Relaxed structures from a DFT study of the etch step (*O)SiF3 + CF2(g) → SiF3-CF2-*O (CF2 inserting into the Si-O back bond; once the site has reacted with 2 HF) on α-cristobalite SiO2(101) with 4.9 single silanols per nm²

They can include metastable forms, forms that only their symmetry keeps from distorting, and reference structures, such as a clean host or a free molecule. Many lattices were held, and may come from another functional. Learned potentials proposed many of the starting structures, and made any amorphous part.

A slab (1 C, 5 F, 17 H, 63 O and 32 Si atoms), relaxed in r2SCAN+rVV10 with the first 40 atoms held:
118
Lattice="12.8567 0 0 -2.0524 12.6918 0 0 0 25" pbc="T T F"
H 7.08 2.814 6
H 3.353 5.987 6
H -0.375 9.16 6
H 8.755 12.333 6
H 1.73 0.184 6.474
H 10.859 3.357 6.474
H 7.132 6.53 6.474
H 3.405 9.703 6.474
O 5.86 1.102 7.332
O 2.133 4.275 7.332
O 11.262 7.448 7.332
O 7.535 10.621 7.332
Si 6.589 2.542 7.355
Si 2.862 5.715 7.355
Si -0.866 8.888 7.355
Si 8.264 12.061 7.355
Si 2.254 0.295 7.843
O 9.267 0.518 7.774
Si 11.383 3.467 7.843
O 5.539 3.691 7.774
Si 7.656 6.64 7.843
O 1.812 6.864 7.774
Si 3.929 9.813 7.843
O 10.941 10.037 7.774
O 0 2.816 7.898
O 9.129 5.989 7.898
O 5.402 9.162 7.898
O 1.675 12.335 7.898
Si 5.232 0.017 8.345
O 2.383 1.84 8.29
Si 1.505 3.19 8.345
O 11.512 5.013 8.29
Si 10.634 6.363 8.345
O 7.785 8.186 8.29
Si 6.907 9.536 8.345
O 4.058 11.358 8.29
O 7.806 2.577 8.414
O 4.078 5.75 8.414
O 0.351 8.923 8.414
O 9.481 12.096 8.414
Si 5.371 4.892 8.844
Si 9.104 1.72 8.858
O 10.409 2.67 8.872
O 6.68 5.841 8.865
Si 1.652 8.065 8.852
O 2.953 9.024 8.864
Si 10.778 11.237 8.85
O -0.773 12.189 8.865
O 1.534 3.868 9.808
O 10.715 7.028 9.81
O 6.95 10.148 9.838
O 5.279 0.604 9.85
O 5.113 4.29 10.315
O 1.474 7.492 10.35
O 10.534 10.677 10.344
O 8.911 1.161 10.384
H 5.466 11.981 11.001
O 0.163 2.186 11.235
O 9.136 5.485 11.186
Si 10.026 6.833 11.248
Si 4.538 0.434 11.281
Si 0.895 3.632 11.266
O 5.462 8.549 11.349
Si 6.259 9.949 11.286
O 1.654 11.731 11.26
O 3.545 1.691 11.508
O 9.046 8.084 11.53
O 5.231 11.194 11.513
O -0.155 4.808 11.61
Si 5.664 4.495 11.819
Si 9.481 1.52 11.869
O 7.15 3.864 11.909
Si 1.942 7.716 11.886
Si 11.051 10.875 11.864
O -0.359 10.183 12.027
O 10.921 0.846 12.101
O 9.614 3.105 12.144
O 3.404 7.086 12.143
O 5.796 6.063 12.178
O -1.639 12.438 12.237
Si 8.633 4.394 12.257
O 2.05 9.288 12.255
Si 1.163 10.633 12.34
Si 12.486 1.151 12.365
O 2.066 3.681 12.381
O 11.144 6.763 12.41
Si 4.955 7.426 12.415
O 7.422 9.986 12.419
O 5.587 0.495 12.512
H 4.136 12.429 12.585
Si 3.36 2.768 12.709
Si 8.76 9.123 12.734
O 4.667 3.717 12.826
Si -0.366 5.925 12.776
O 0.866 6.971 12.829
O 10.001 10.153 12.864
O 8.453 0.89 12.96
O 8.729 5.125 13.711
O -0.164 1.815 13.836
O 1.313 11.34 13.802
O 5.159 7.961 13.929
O 2.997 2.007 14.103
O 8.437 8.32 14.112
H 0.747 1.823 14.169
O -0.52 5.234 14.226
H 8.8 7.428 14.199
H 6.07 8.065 14.233
H 3.486 1.197 14.292
H -0.575 4.273 14.269
Si 8.073 1.198 14.484
F 7.476 2.676 14.537
H 8.414 4.599 14.454
H 1.325 10.765 14.571
C 7.086 11.373 14.915
F 6.919 0.315 15.073
F 8.346 11.16 15.148
F 6.458 10.34 15.391
F 9.306 1.331 15.457

A slab (1 C, 5 F, 17 H, 63 O and 32 Si atoms), relaxed in r2SCAN+rVV10 with the first 40 atoms held:
118
Lattice="12.8567 0 0 -2.0524 12.6918 0 0 0 25" pbc="T T F"
H 7.08 2.814 6
H 3.353 5.987 6
H -0.375 9.16 6
H 8.755 12.333 6
H 1.73 0.184 6.474
H 10.859 3.357 6.474
H 7.132 6.53 6.474
H 3.405 9.703 6.474
O 5.86 1.102 7.332
O 2.133 4.275 7.332
O 11.262 7.448 7.332
O 7.535 10.621 7.332
Si 6.589 2.542 7.355
Si 2.862 5.715 7.355
Si -0.866 8.888 7.355
Si 8.264 12.061 7.355
Si 2.254 0.295 7.843
O 9.267 0.518 7.774
Si 11.383 3.467 7.843
O 5.539 3.691 7.774
Si 7.656 6.64 7.843
O 1.812 6.864 7.774
Si 3.929 9.813 7.843
O 10.941 10.037 7.774
O 0 2.816 7.898
O 9.129 5.989 7.898
O 5.402 9.162 7.898
O 1.675 12.335 7.898
Si 5.232 0.017 8.345
O 2.383 1.84 8.29
Si 1.505 3.19 8.345
O 11.512 5.013 8.29
Si 10.634 6.363 8.345
O 7.785 8.186 8.29
Si 6.907 9.536 8.345
O 4.058 11.358 8.29
O 7.806 2.577 8.414
O 4.078 5.75 8.414
O 0.351 8.923 8.414
O 9.481 12.096 8.414
Si 5.372 4.892 8.845
Si 10.777 11.237 8.849
Si 9.103 1.718 8.859
O 10.408 2.669 8.872
O 6.679 5.843 8.864
Si 1.653 8.065 8.851
O 2.953 9.025 8.862
O -0.774 12.189 8.864
O 5.278 0.609 9.848
O 1.531 3.873 9.806
O 10.701 7.028 9.812
O 6.951 10.165 9.829
O 5.125 4.293 10.318
O 1.485 7.49 10.348
O 10.538 10.666 10.34
O 8.909 1.146 10.381
H 5.459 11.988 11.016
O 9.158 5.477 11.219
Si 4.537 0.451 11.281
O 0.179 2.201 11.252
Si 0.908 3.649 11.273
Si 10.033 6.832 11.26
O 5.482 8.552 11.332
Si 6.266 9.958 11.275
O 1.65 11.75 11.261
O 3.553 1.713 11.505
O 5.234 11.195 11.525
O -0.141 4.829 11.618
O 9.048 8.078 11.559
Si 5.687 4.498 11.819
Si 9.498 1.494 11.862
O 7.169 3.863 11.908
Si 1.965 7.729 11.879
Si 11.068 10.875 11.854
O -0.347 10.173 12.019
O 10.946 0.819 12.061
O 9.634 3.078 12.13
O 3.428 7.1 12.138
O 5.823 6.069 12.171
O 2.074 9.304 12.23
O -1.607 12.439 12.209
Si 8.656 4.366 12.275
Si 1.172 10.639 12.334
Si 12.501 1.142 12.356
O 2.084 3.704 12.38
O 11.166 6.785 12.407
Si 4.982 7.43 12.404
O 7.434 10.012 12.4
O 5.589 0.514 12.508
H 4.137 12.45 12.585
Si 3.375 2.788 12.712
Si 8.765 9.145 12.736
O 4.684 3.734 12.83
Si -0.34 5.954 12.779
O 0.894 6.994 12.832
O 10.012 10.17 12.864
O 8.513 0.833 12.972
O 8.772 5.063 13.744
O -0.191 1.765 13.846
O 1.319 11.335 13.799
O 5.202 7.978 13.913
O 3.011 2.032 14.106
O 8.422 8.382 14.135
H 0.715 1.842 14.182
O -0.451 5.288 14.245
H 6.119 8.039 14.214
H 3.55 1.266 14.336
H 12.019 4.411 14.322
H 8.823 7.514 14.271
F 7.671 2.619 14.494
H 8.467 4.494 14.462
Si 8.187 1.08 14.554
H 1.286 10.767 14.573
F 8.097 11.452 14.827
C 6.858 11.761 14.778
F 6.155 10.703 14.91
F 6.851 0.458 15.156
F 9.405 1.376 15.55

A slab (1 C, 5 F, 17 H, 63 O and 32 Si atoms), relaxed in r2SCAN+rVV10 with the first 40 atoms held:
118
Lattice="12.8567 0 0 -2.0524 12.6918 0 0 0 25" pbc="T T F"
H 7.08 2.814 6
H 3.353 5.987 6
H -0.375 9.16 6
H 8.755 12.333 6
H 1.73 0.184 6.474
H 10.859 3.357 6.474
H 7.132 6.53 6.474
H 3.405 9.703 6.474
O 5.86 1.102 7.332
O 2.133 4.275 7.332
O 11.262 7.448 7.332
O 7.535 10.621 7.332
Si 6.589 2.542 7.355
Si 2.862 5.715 7.355
Si -0.866 8.888 7.355
Si 8.264 12.061 7.355
Si 2.254 0.295 7.843
O 9.267 0.518 7.774
Si 11.383 3.467 7.843
O 5.539 3.691 7.774
Si 7.656 6.64 7.843
O 1.812 6.864 7.774
Si 3.929 9.813 7.843
O 10.941 10.037 7.774
O 0 2.816 7.898
O 9.129 5.989 7.898
O 5.402 9.162 7.898
O 1.675 12.335 7.898
Si 5.232 0.017 8.345
O 2.383 1.84 8.29
Si 1.505 3.19 8.345
O 11.512 5.013 8.29
Si 10.634 6.363 8.345
O 7.785 8.186 8.29
Si 6.907 9.536 8.345
O 4.058 11.358 8.29
O 7.806 2.577 8.414
O 4.078 5.75 8.414
O 0.351 8.923 8.414
O 9.481 12.096 8.414
Si 9.106 1.725 8.849
Si 5.371 4.891 8.848
O 10.412 2.673 8.874
O 6.682 5.839 8.866
Si 1.652 8.065 8.854
O 2.952 9.024 8.863
Si 10.777 11.236 8.85
O -0.774 12.188 8.864
O 1.546 3.884 9.799
O 10.681 7.006 9.824
O 6.945 10.155 9.83
O 5.282 0.59 9.857
O 5.127 4.285 10.321
O 1.471 7.49 10.349
O 10.533 10.665 10.338
O 8.914 1.179 10.377
H 5.364 11.908 11.003
O 0.24 2.15 11.204
O 9.188 5.393 11.224
Si 4.54 0.412 11.289
Si 0.92 3.62 11.257
Si 10.022 6.785 11.277
O 5.488 8.481 11.299
Si 6.238 9.91 11.266
O 1.669 11.702 11.27
O 3.53 1.663 11.498
O 5.144 11.097 11.48
O -0.162 4.762 11.615
O 9.021 8.01 11.599
Si 9.523 1.461 11.849
Si 5.659 4.469 11.836
Si 1.946 7.691 11.887
Si 11.051 10.843 11.86
O 10.988 0.854 12.034
O 7.14 3.83 11.957
O -0.359 10.145 12.017
O 3.411 7.061 12.123
O 5.793 6.029 12.219
O -1.605 12.404 12.235
Si 12.548 1.131 12.338
O 9.548 3.009 12.295
Si 8.623 4.349 12.311
O 2.045 9.259 12.278
Si 1.158 10.605 12.343
O 2.086 3.683 12.375
O 11.162 6.732 12.417
Si 4.961 7.407 12.403
O 7.399 9.961 12.389
O 5.568 0.516 12.533
Si 3.355 2.737 12.704
H 4.133 12.477 12.679
O 8.515 0.622 12.846
O 4.666 3.676 12.835
Si -0.356 5.885 12.781
O 0.883 6.923 12.824
Si 8.729 9.115 12.752
O 9.988 10.133 12.848
O 8.707 5.123 13.742
O -0.122 1.803 13.806
O 1.283 11.327 13.802
O 5.144 7.989 13.9
C 8.648 0.286 14.148
H 0.787 1.818 14.147
O 2.966 1.967 14.088
H 3.408 1.122 14.244
O -0.504 5.193 14.231
H 6.044 8.175 14.2
O 8.401 8.37 14.16
H -0.573 4.233 14.275
H 8.792 7.496 14.285
F 7.723 12.218 14.346
H 8.29 4.688 14.492
F 5.535 12.165 14.459
H 1.207 10.767 14.579
F 7.582 2.778 15.068
Si 8.685 1.703 15.417
F 10.071 2.433 15.397
F 8.399 1.144 16.85

A slab (1 C, 5 F, 17 H, 63 O and 32 Si atoms), relaxed in r2SCAN+rVV10 with the first 40 atoms held:
118
Lattice="12.8567 0 0 -2.0524 12.6918 0 0 0 25" pbc="T T F"
H 7.08 2.814 6
H 3.353 5.987 6
H -0.375 9.16 6
H 8.755 12.333 6
H 1.73 0.184 6.474
H 10.859 3.357 6.474
H 7.132 6.53 6.474
H 3.405 9.703 6.474
O 5.86 1.102 7.332
O 2.133 4.275 7.332
O 11.262 7.448 7.332
O 7.535 10.621 7.332
Si 6.589 2.542 7.355
Si 2.862 5.715 7.355
Si -0.866 8.888 7.355
Si 8.264 12.061 7.355
Si 2.254 0.295 7.843
O 9.267 0.518 7.774
Si 11.383 3.467 7.843
O 5.539 3.691 7.774
Si 7.656 6.64 7.843
O 1.812 6.864 7.774
Si 3.929 9.813 7.843
O 10.941 10.037 7.774
O 0 2.816 7.898
O 9.129 5.989 7.898
O 5.402 9.162 7.898
O 1.675 12.335 7.898
Si 5.232 0.017 8.345
O 2.383 1.84 8.29
Si 1.505 3.19 8.345
O 11.512 5.013 8.29
Si 10.634 6.363 8.345
O 7.785 8.186 8.29
Si 6.907 9.536 8.345
O 4.058 11.358 8.29
O 7.806 2.577 8.414
O 4.078 5.75 8.414
O 0.351 8.923 8.414
O 9.481 12.096 8.414
Si 9.106 1.719 8.851
O 10.408 2.671 8.869
Si 5.378 4.893 8.852
O 6.679 5.85 8.861
Si 1.65 8.064 8.853
O 2.953 9.021 8.864
Si 10.778 11.238 8.852
O -0.776 12.193 8.862
O 1.539 3.873 9.804
O 10.662 7.057 9.802
O 6.952 10.152 9.829
O 5.251 0.607 9.854
O 5.205 4.299 10.342
O 1.453 7.478 10.345
O 10.549 10.681 10.349
O 8.919 1.127 10.363
H 5.518 12.037 10.878
O 0.103 2.233 11.224
Si 0.87 3.66 11.249
O 9.064 5.551 11.198
Si 9.953 6.901 11.236
O 1.571 11.733 11.21
Si 4.499 0.41 11.281
O 5.367 8.622 11.328
Si 6.216 9.991 11.258
O 5.22 11.278 11.401
O 3.564 1.698 11.569
O -0.161 4.862 11.564
O 8.998 8.155 11.564
Si 9.472 1.539 11.842
Si 5.678 4.567 11.871
Si 1.908 7.726 11.882
Si 11.022 10.92 11.88
O 9.623 3.133 11.997
O 10.899 0.869 12.144
O 7.157 3.97 12.138
O -0.406 10.219 12.12
O 5.773 6.149 12.172
O 3.364 7.099 12.158
O 2.017 9.307 12.198
O -1.647 12.491 12.208
Si 8.693 4.427 12.301
Si 1.131 10.65 12.343
Si 12.466 1.192 12.368
O 2.03 3.697 12.375
O 11.102 6.831 12.373
Si 4.907 7.495 12.413
O 7.342 10.03 12.408
H 4.163 12.308 12.383
O 5.558 0.329 12.509
Si 3.346 2.819 12.724
Si -0.428 5.971 12.719
O 4.628 3.797 12.829
O 0.832 6.975 12.834
Si 8.691 9.216 12.756
O 8.396 0.961 12.903
O 9.935 10.243 12.865
O -0.134 1.861 13.829
O 8.978 4.989 13.799
O 1.294 11.289 13.831
O 5.09 8.055 13.918
O 2.967 2.111 14.142
H 9.905 4.986 14.088
O -0.807 5.226 14.119
H 0.777 1.813 14.159
H 5.985 8.24 14.229
O 8.38 8.443 14.154
H 2.184 11.292 14.196
H -0.377 4.385 14.315
H 8.791 7.585 14.308
Si 7.836 0.939 14.393
H 3.51 1.368 14.425
F 6.76 2.05 14.643
F 5.143 12.235 14.719
C 8.362 11.47 15.274
F 8.993 1.197 15.43
F 9.539 12.006 15.446
F 7.991 11.094 16.467

A slab (1 C, 5 F, 17 H, 63 O and 32 Si atoms), relaxed in r2SCAN+rVV10 with the first 40 atoms held:
118
Lattice="12.8567 0 0 -2.0524 12.6918 0 0 0 25" pbc="T T F"
H 7.08 2.814 6
H 3.353 5.987 6
H -0.375 9.16 6
H 8.755 12.333 6
H 1.73 0.184 6.474
H 10.859 3.357 6.474
H 7.132 6.53 6.474
H 3.405 9.703 6.474
O 5.86 1.102 7.332
O 2.133 4.275 7.332
O 11.262 7.448 7.332
O 7.535 10.621 7.332
Si 6.589 2.542 7.355
Si 2.862 5.715 7.355
Si -0.866 8.888 7.355
Si 8.264 12.061 7.355
Si 2.254 0.295 7.843
O 9.267 0.518 7.774
Si 11.383 3.467 7.843
O 5.539 3.691 7.774
Si 7.656 6.64 7.843
O 1.812 6.864 7.774
Si 3.929 9.813 7.843
O 10.941 10.037 7.774
O 0 2.816 7.898
O 9.129 5.989 7.898
O 5.402 9.162 7.898
O 1.675 12.335 7.898
Si 5.232 0.017 8.345
O 2.383 1.84 8.29
Si 1.505 3.19 8.345
O 11.512 5.013 8.29
Si 10.634 6.363 8.345
O 7.785 8.186 8.29
Si 6.907 9.536 8.345
O 4.058 11.358 8.29
O 7.806 2.577 8.414
O 4.078 5.75 8.414
O 0.351 8.923 8.414
O 9.481 12.096 8.414
Si 9.1 1.719 8.845
Si 5.375 4.891 8.849
Si 10.78 11.24 8.85
O 10.408 2.666 8.871
O 6.679 5.846 8.863
Si 1.653 8.065 8.852
O 2.954 9.023 8.863
O -0.776 12.196 8.862
O 1.564 3.872 9.803
O 10.645 7.02 9.828
O 6.971 10.153 9.827
O 5.268 0.615 9.853
O 8.867 1.113 10.342
O 5.171 4.279 10.325
O 1.48 7.484 10.348
O 10.567 10.682 10.348
H 5.451 11.95 10.828
O 0.147 2.238 11.24
O 1.597 11.722 11.168
Si 4.512 0.405 11.278
Si 0.928 3.655 11.261
O 9.138 5.45 11.265
Si 9.982 6.827 11.288
O 5.457 8.561 11.326
Si 6.258 9.957 11.262
O 5.227 11.215 11.416
O 3.557 1.675 11.583
O -0.109 4.855 11.573
O 9.016 8.068 11.655
Si 9.508 1.433 11.799
Si 5.7 4.503 11.84
O 10.959 0.756 11.922
Si 1.973 7.749 11.872
Si 11.075 10.906 11.869
O 7.168 3.849 12.018
O 9.636 3.012 12.071
O 3.422 7.1 12.14
O -0.363 10.178 12.088
O 5.825 6.081 12.153
O 2.071 9.324 12.194
O -1.576 12.474 12.221
Si 12.481 1.145 12.31
Si 8.682 4.308 12.319
Si 1.164 10.659 12.324
O 2.078 3.676 12.389
O 11.146 6.743 12.415
Si 4.979 7.436 12.404
O 7.399 10.016 12.401
H 4.17 12.305 12.429
O 5.547 0.309 12.526
Si -0.329 5.966 12.73
Si 3.389 2.786 12.763
O 4.676 3.756 12.836
O 0.899 7.004 12.837
Si 8.75 9.199 12.789
O 8.551 0.739 12.91
O 9.981 10.247 12.854
O -0.2 1.716 13.824
O 8.784 4.816 13.849
O 1.282 11.331 13.793
O 5.184 7.97 13.915
H 2.031 11.923 13.939
H 12.426 2.637 13.996
O -0.518 5.169 14.148
O 3.203 2.111 14.221
H 9.596 5.226 14.162
H 6.087 8.046 14.249
O 8.532 8.495 14.229
Si 8.521 0.062 14.349
H 2.374 1.645 14.377
F 5.389 11.621 14.408
F 7.863 12.113 14.717
H 0.077 5.41 14.863
H 8.884 9.014 14.983
F 8.192 1.112 15.461
F 10.596 11.31 15.646
C 9.674 10.519 16.085
F 9.238 11.057 17.184

A slab (1 C, 5 F, 17 H, 63 O and 32 Si atoms), relaxed in r2SCAN+rVV10 with the first 40 atoms held:
118
Lattice="12.8567 0 0 -2.0524 12.6918 0 0 0 25" pbc="T T F"
H 7.08 2.814 6
H 3.353 5.987 6
H -0.375 9.16 6
H 8.755 12.333 6
H 1.73 0.184 6.474
H 10.859 3.357 6.474
H 7.132 6.53 6.474
H 3.405 9.703 6.474
O 5.86 1.102 7.332
O 2.133 4.275 7.332
O 11.262 7.448 7.332
O 7.535 10.621 7.332
Si 6.589 2.542 7.355
Si 2.862 5.715 7.355
Si -0.866 8.888 7.355
Si 8.264 12.061 7.355
Si 2.254 0.295 7.843
O 9.267 0.518 7.774
Si 11.383 3.467 7.843
O 5.539 3.691 7.774
Si 7.656 6.64 7.843
O 1.812 6.864 7.774
Si 3.929 9.813 7.843
O 10.941 10.037 7.774
O 0 2.816 7.898
O 9.129 5.989 7.898
O 5.402 9.162 7.898
O 1.675 12.335 7.898
Si 5.232 0.017 8.345
O 2.383 1.84 8.29
Si 1.505 3.19 8.345
O 11.512 5.013 8.29
Si 10.634 6.363 8.345
O 7.785 8.186 8.29
Si 6.907 9.536 8.345
O 4.058 11.358 8.29
O 7.806 2.577 8.414
O 4.078 5.75 8.414
O 0.351 8.923 8.414
O 9.481 12.096 8.414
Si 5.379 4.895 8.846
Si 9.104 1.719 8.856
O 10.409 2.669 8.87
O 6.679 5.851 8.861
Si 1.65 8.063 8.852
O 2.953 9.021 8.863
Si 10.777 11.236 8.851
O -0.778 12.193 8.863
O 1.529 3.848 9.819
O 10.682 7.065 9.794
O 6.962 10.154 9.832
O 5.248 0.614 9.853
O 5.198 4.301 10.331
O 1.465 7.466 10.34
O 10.54 10.659 10.339
O 8.903 1.14 10.373
H 5.562 12.081 10.937
O 9.122 5.504 11.165
Si 9.971 6.876 11.221
O 1.529 11.752 11.17
Si 4.47 0.419 11.266
O 0.078 2.227 11.259
Si 0.865 3.643 11.271
O 5.37 8.653 11.341
Si 6.232 10.01 11.264
O 5.256 11.305 11.432
O 8.976 8.109 11.527
O 3.561 1.723 11.567
O -0.147 4.863 11.589
Si 5.692 4.59 11.847
Si 9.443 1.522 11.87
Si 1.918 7.746 11.873
Si 11.022 10.884 11.869
O 10.874 0.833 12.137
O 9.622 3.11 12.067
O 7.17 3.994 12.091
O 5.792 6.175 12.133
O 2.023 9.331 12.15
O -0.406 10.186 12.103
O 3.376 7.124 12.168
O -1.671 12.456 12.195
Si 8.703 4.424 12.3
Si 1.122 10.664 12.316
Si 12.44 1.155 12.372
O 2.016 3.658 12.408
O 11.112 6.843 12.365
Si 4.92 7.508 12.412
O 7.37 10.038 12.421
H 4.134 12.316 12.399
O 5.494 0.301 12.52
Si 3.376 2.84 12.734
Si -0.414 5.993 12.725
Si 8.701 9.159 12.727
O 4.637 3.845 12.813
O 0.845 6.999 12.831
O 8.38 0.921 12.922
O 9.943 10.184 12.854
O 8.963 5.064 13.773
O 1.274 11.303 13.795
O -0.178 1.766 13.86
O 5.143 8.043 13.922
H 2.085 11.8 13.958
H 9.873 5.007 14.107
O -0.796 5.28 14.14
O 8.36 8.379 14.114
H 0.713 1.673 14.224
O 3.106 2.157 14.185
H 6.055 8.123 14.23
H 8.744 7.504 14.253
H -0.303 4.495 14.402
Si 7.869 0.969 14.462
F 6.908 2.248 14.457
H 3.88 1.876 14.684
F 8.444 11.861 14.698
C 7.163 11.845 14.782
F 4.748 12.582 14.944
F 6.818 10.74 15.334
F 8.919 1.485 15.551

A slab (1 C, 5 F, 17 H, 63 O and 32 Si atoms), relaxed in r2SCAN+rVV10 with the first 40 atoms held:
118
Lattice="12.8567 0 0 -2.0524 12.6918 0 0 0 25" pbc="T T F"
H 7.08 2.814 6
H 3.353 5.987 6
H -0.375 9.16 6
H 8.755 12.333 6
H 1.73 0.184 6.474
H 10.859 3.357 6.474
H 7.132 6.53 6.474
H 3.405 9.703 6.474
O 5.86 1.102 7.332
O 2.133 4.275 7.332
O 11.262 7.448 7.332
O 7.535 10.621 7.332
Si 6.589 2.542 7.355
Si 2.862 5.715 7.355
Si -0.866 8.888 7.355
Si 8.264 12.061 7.355
Si 2.254 0.295 7.843
O 9.267 0.518 7.774
Si 11.383 3.467 7.843
O 5.539 3.691 7.774
Si 7.656 6.64 7.843
O 1.812 6.864 7.774
Si 3.929 9.813 7.843
O 10.941 10.037 7.774
O 0 2.816 7.898
O 9.129 5.989 7.898
O 5.402 9.162 7.898
O 1.675 12.335 7.898
Si 5.232 0.017 8.345
O 2.383 1.84 8.29
Si 1.505 3.19 8.345
O 11.512 5.013 8.29
Si 10.634 6.363 8.345
O 7.785 8.186 8.29
Si 6.907 9.536 8.345
O 4.058 11.358 8.29
O 7.806 2.577 8.414
O 4.078 5.75 8.414
O 0.351 8.923 8.414
O 9.481 12.096 8.414
Si 10.779 11.238 8.847
Si 9.107 1.721 8.851
O 10.409 2.673 8.87
Si 5.378 4.894 8.857
O 6.681 5.848 8.862
Si 1.645 8.063 8.851
O 2.953 9.016 8.866
O -0.774 12.191 8.865
O 1.552 3.872 9.805
O 10.685 7.051 9.8
O 6.945 10.124 9.848
O 5.262 0.598 9.854
O 1.394 7.486 10.336
O 10.539 10.671 10.337
O 8.93 1.141 10.367
O 5.203 4.328 10.359
H 5.499 11.994 11.007
O 0.154 2.192 11.208
O 9.11 5.492 11.17
Si 9.982 6.853 11.229
Si 4.528 0.41 11.288
Si 0.896 3.631 11.252
Si 6.248 9.943 11.3
O 1.634 11.71 11.259
O 5.425 8.564 11.394
O 3.558 1.681 11.534
O 9.01 8.097 11.55
O 5.229 11.202 11.494
O -0.16 4.809 11.577
Si 9.504 1.513 11.846
Si 5.68 4.554 11.895
Si 1.903 7.675 11.861
Si 11.057 10.887 11.854
O 3.36 7.015 12.009
O -0.37 10.168 12.038
O 10.941 0.844 12.105
O 9.632 3.101 12.078
O 7.167 3.956 12.122
O 2.026 9.243 12.249
O -1.603 12.453 12.2
Si 12.507 1.155 12.349
Si 8.7 4.408 12.303
O 5.766 6.117 12.283
Si 1.158 10.602 12.342
O 2.049 3.671 12.385
O 11.124 6.792 12.37
Si 4.856 7.454 12.445
O 7.401 9.98 12.44
O 5.59 0.413 12.51
H 4.095 12.307 12.533
Si 3.358 2.774 12.718
Si -0.416 5.923 12.728
Si 8.762 9.16 12.746
O 4.647 3.74 12.837
O 0.854 6.916 12.839
O 8.457 0.873 12.9
O 9.981 10.212 12.853
O -0.106 1.816 13.815
O 8.952 5.052 13.78
O 1.329 11.293 13.807
O 4.8 8.005 13.945
H 0.808 1.782 14.14
O 2.987 2.023 14.116
H 9.871 5.046 14.093
O -0.804 5.189 14.131
H 8.616 7.407 14.153
O 8.61 8.374 14.167
H 3.502 1.237 14.335
H -0.395 4.336 14.323
Si 7.933 0.819 14.401
H 5.526 8.455 14.435
H 1.459 10.707 14.558
F 6.967 2.004 14.737
F 5.135 12.153 14.658
F 9.137 0.894 15.408
C 6.785 9.261 15.639
F 7.347 10.433 15.636
F 7.259 8.645 16.68

A slab (1 C, 5 F, 17 H, 63 O and 32 Si atoms), relaxed in r2SCAN+rVV10 with the first 40 atoms held:
118
Lattice="12.8567 0 0 -2.0524 12.6918 0 0 0 25" pbc="T T F"
H 7.08 2.814 6
H 3.353 5.987 6
H -0.375 9.16 6
H 8.755 12.333 6
H 1.73 0.184 6.474
H 10.859 3.357 6.474
H 7.132 6.53 6.474
H 3.405 9.703 6.474
O 5.86 1.102 7.332
O 2.133 4.275 7.332
O 11.262 7.448 7.332
O 7.535 10.621 7.332
Si 6.589 2.542 7.355
Si 2.862 5.715 7.355
Si -0.866 8.888 7.355
Si 8.264 12.061 7.355
Si 2.254 0.295 7.843
O 9.267 0.518 7.774
Si 11.383 3.467 7.843
O 5.539 3.691 7.774
Si 7.656 6.64 7.843
O 1.812 6.864 7.774
Si 3.929 9.813 7.843
O 10.941 10.037 7.774
O 0 2.816 7.898
O 9.129 5.989 7.898
O 5.402 9.162 7.898
O 1.675 12.335 7.898
Si 5.232 0.017 8.345
O 2.383 1.84 8.29
Si 1.505 3.19 8.345
O 11.512 5.013 8.29
Si 10.634 6.363 8.345
O 7.785 8.186 8.29
Si 6.907 9.536 8.345
O 4.058 11.358 8.29
O 7.806 2.577 8.414
O 4.078 5.75 8.414
O 0.351 8.923 8.414
O 9.481 12.096 8.414
Si 9.106 1.718 8.851
O 10.408 2.674 8.865
Si 5.379 4.891 8.854
O 6.68 5.848 8.863
Si 1.65 8.064 8.85
O 2.955 9.024 8.874
Si 10.779 11.238 8.851
O -0.773 12.192 8.866
O 5.219 0.642 9.835
O 1.546 3.86 9.81
O 10.668 7.037 9.81
O 6.904 10.171 9.828
O 5.207 4.293 10.346
O 1.457 7.469 10.339
O 10.565 10.662 10.343
O 8.945 1.139 10.361
O 0.15 2.182 11.237
O 9.145 5.455 11.216
O 5.593 8.357 11.232
Si 4.558 0.405 11.292
Si 0.9 3.616 11.262
Si 9.99 6.836 11.255
Si 6.23 9.849 11.259
O 1.75 11.656 11.266
O 3.505 1.578 11.648
O -0.135 4.809 11.597
O 9.009 8.069 11.591
H 4.152 10.479 11.595
O 5.022 10.9 11.583
Si 9.528 1.463 11.83
Si 5.722 4.448 11.877
Si 1.967 7.671 11.863
Si 11.076 10.868 11.866
O 10.954 0.788 12.119
O 9.672 3.042 12.098
O 7.21 3.854 12.081
O 3.435 7.035 12.067
O -0.332 10.178 12.054
O 2.11 9.251 12.203
O -1.585 12.432 12.217
H 4.467 12.656 12.168
Si 8.73 4.342 12.32
O 5.813 5.994 12.313
O 5.718 0.455 12.425
Si 12.515 1.127 12.371
O 2.071 3.657 12.376
O 11.158 6.802 12.375
Si 4.984 7.373 12.38
O 7.392 10.02 12.366
Si 1.197 10.587 12.361
Si -0.379 5.938 12.737
Si 8.723 9.177 12.744
O 8.409 0.769 12.839
Si 3.352 2.748 12.764
O 4.695 3.64 12.825
O 0.903 6.925 12.829
O 9.996 10.171 12.849
O -0.11 1.785 13.838
O 8.941 4.959 13.808
O 5.098 8.07 13.835
O 1.311 11.186 13.861
C 8.47 0.658 14.178
H 0.786 1.717 14.202
O 2.964 2.139 14.221
H 9.841 4.905 14.163
O -0.744 5.227 14.156
H 5.984 8.233 14.185
O 8.357 8.452 14.153
H 2.187 11.179 14.262
H -0.302 4.397 14.37
H 8.791 7.618 14.364
F 7.321 12.377 14.535
H 3.653 1.672 14.704
F 8.96 1.828 14.733
F 4.161 11.578 14.727
Si 6.868 0.261 15.139
F 5.775 1.393 15.106
F 7.326 0.119 16.632
